Relaxed structures: R-3m NaErS2(0001) on P21/c La2SiO5(100)

4 cells of NaErS2(0001) on 1 of La2SiO5(100), with [1-100] along [001]; the film is strained by +3.4% and −4.2% in the plane and +0.5% along its normal. The learned potential PET-MAD placed the film on the substrate, for up to three pairs of terminations. DFT then relaxed up to 6 Å on each side of the interface, with the rest of the substrate held and the rest of the film rigid, and the same atoms of each slab alone.

The interface (12 Er, 24 La, 12 Na, 60 O, 24 S and 12 Si atoms), relaxed in r2SCAN+rVV10:
144
Lattice="7.0117 0 0 0 7.5015 0 0 0 60.48" pbc="T T F"
O 6.694 1.685 7.813
O 3.188 2.057 7.803
O 5.381 4.184 7.762
La 3.077 4.416 7.781
La 6.583 6.833 7.779
O 1.875 7.061 7.76
Si 2.995 0.573 8.392
Si 6.502 3.172 8.397
O 0.812 4.177 8.429
O 4.316 7.069 8.429
O 2.751 0.82 10.035
O 6.256 2.931 10.04
O 3.131 4.634 10.032
O 6.638 6.611 10.031
La 0.793 4.695 10.916
La 4.298 6.557 10.914
La 0.518 1.007 11.158
La 4.025 2.742 11.162
O 5.261 0.927 12.043
O 1.755 2.817 12.045
O 5.526 4.762 12.113
O 2.02 6.491 12.113
O 0.614 0.531 13.625
O 4.12 3.22 13.625
Si 5.333 4.335 13.676
Si 1.827 6.917 13.676
O 3.093 0.281 14.254
O 6.598 3.47 14.254
La 5.428 1.155 14.472
La 1.922 2.596 14.472
O 1.589 5.646 14.631
O 5.095 5.607 14.631
O 0.286 1.856 16.262
O 3.792 1.895 16.262
La 6.964 4.905 16.421
La 3.458 6.347 16.421
O 2.288 4.032 16.639
O 5.793 7.221 16.639
Si 0.047 0.585 17.217
Si 3.553 3.166 17.217
O 4.766 4.281 17.268
O 1.26 6.971 17.268
O 6.862 0.994 18.794
O 3.356 2.757 18.794
O 0.116 4.699 18.849
O 3.622 6.553 18.849
La 4.862 4.686 19.742
La 1.357 6.566 19.742
La 4.567 0.935 19.945
La 1.062 2.816 19.945
O 2.303 0.948 20.837
O 5.808 2.802 20.837
O 2.568 4.744 20.893
O 6.074 6.508 20.893
O 4.664 0.531 22.419
O 1.158 3.22 22.419
Si 2.371 4.335 22.47
Si 5.877 6.917 22.47
O 0.131 0.281 23.048
O 3.637 3.47 23.048
La 2.466 1.155 23.265
La 5.972 2.596 23.265
O 2.132 5.607 23.425
O 5.638 5.646 23.425
O 0.83 1.895 25.056
O 4.335 1.856 25.056
La 4.002 4.905 25.215
La 0.496 6.347 25.215
O 6.337 4.032 25.433
O 2.831 7.221 25.433
Si 4.097 0.585 26.011
Si 0.591 3.166 26.011
O 1.804 4.281 26.062
O 5.31 6.971 26.062
O 3.898 1.002 27.58
O 0.393 2.748 27.58
O 4.156 4.693 27.653
O 0.65 6.558 27.653
La 1.888 4.716 28.542
La 5.394 6.535 28.542
La 1.604 0.94 28.756
La 5.11 2.809 28.756
O 6.332 0.932 29.637
O 2.826 2.817 29.637
O 6.607 4.619 29.64
O 3.101 6.632 29.64
O 1.651 0.48 31.311
O 5.157 3.268 31.31
Si 6.425 4.341 31.268
Si 2.92 6.909 31.268
O 4.118 0.373 31.847
O 0.612 3.375 31.846
La 6.42 0.919 31.98
La 2.914 2.829 31.979
O 2.785 5.461 31.968
O 6.291 5.788 31.969
Na 0.982 5.109 33.461
Na 4.489 6.138 33.462
S 5.833 0.883 34.997
S 2.327 2.853 34.996
S 5.824 4.644 35.164
S 2.319 6.594 35.166
Er 3.533 0.956 36.541
Er 0.027 2.78 36.54
Er 3.529 4.687 36.62
Er 0.023 6.55 36.62
S 1.237 0.947 38.076
S 4.743 2.789 38.076
S 1.218 4.649 38.089
S 4.724 6.588 38.089
Na 5.92 0.93 39.875
Na 2.414 2.805 39.875
Na 5.92 4.681 39.875
Na 2.414 6.556 39.875
S 3.552 0.93 41.659
S 0.046 2.805 41.659
S 3.552 4.681 41.659
S 0.046 6.556 41.659
Er 1.247 0.93 43.165
Er 4.753 2.805 43.165
Er 1.247 4.681 43.165
Er 4.753 6.556 43.165
S 5.951 0.93 44.67
S 2.445 2.805 44.67
S 5.951 4.68 44.67
S 2.445 6.556 44.67
Na 3.583 0.93 46.455
Na 0.077 2.805 46.455
Na 3.583 4.681 46.455
Na 0.077 6.556 46.455
S 1.287 0.929 48.239
S 4.733 2.805 48.242
S 1.287 4.68 48.239
S 4.733 6.556 48.242
Er 5.997 0.927 49.728
Er 5.997 4.678 49.728
Er 2.44 2.802 49.823
Er 2.44 6.553 49.823
S 3.694 0.929 51.343
S 0.149 2.804 51.288
S 3.694 4.679 51.343
S 0.149 6.555 51.288
Na 4.935 2.803 52.708
Na 4.935 6.554 52.708

The strained slab of R-3m NaErS2(0001) alone (12 Er, 12 Na and 24 S atoms), relaxed in r2SCAN+rVV10:
48
Lattice="7.0117 0 0 0 7.5015 0 0 0 33.6" pbc="T T F"
Na 1.073 4.582 7.31
Na 4.579 6.65 7.309
S 5.803 0.952 8.736
S 2.297 2.778 8.736
S 5.8 4.685 8.68
S 2.294 6.547 8.68
Er 3.512 0.944 10.211
Er 0.006 2.786 10.211
Er 3.485 4.654 10.224
Er 6.991 6.578 10.224
S 1.205 0.924 11.726
S 4.71 2.806 11.726
S 1.193 4.687 11.717
S 4.699 6.545 11.717
Na 5.894 0.928 13.515
Na 2.388 2.804 13.515
Na 5.894 4.679 13.515
Na 2.388 6.554 13.515
S 3.526 0.928 15.3
S 0.02 2.803 15.3
S 3.526 4.679 15.3
S 0.02 6.554 15.3
Er 1.22 0.928 16.805
Er 4.726 2.803 16.805
Er 1.22 4.679 16.805
Er 4.726 6.554 16.805
S 5.924 0.928 18.311
S 2.418 2.803 18.311
S 5.924 4.678 18.311
S 2.418 6.554 18.311
Na 3.556 0.928 20.095
Na 0.05 2.804 20.095
Na 3.556 4.679 20.095
Na 0.05 6.554 20.095
S 1.26 0.927 21.879
S 4.706 2.803 21.882
S 1.26 4.678 21.879
S 4.706 6.554 21.882
Er 5.971 0.925 23.369
Er 5.971 4.676 23.369
Er 2.414 2.8 23.463
Er 2.414 6.551 23.463
S 0.122 2.802 24.929
S 0.122 6.553 24.929
S 3.667 0.927 24.983
S 3.667 4.677 24.983
Na 4.909 2.801 26.348
Na 4.909 6.552 26.348
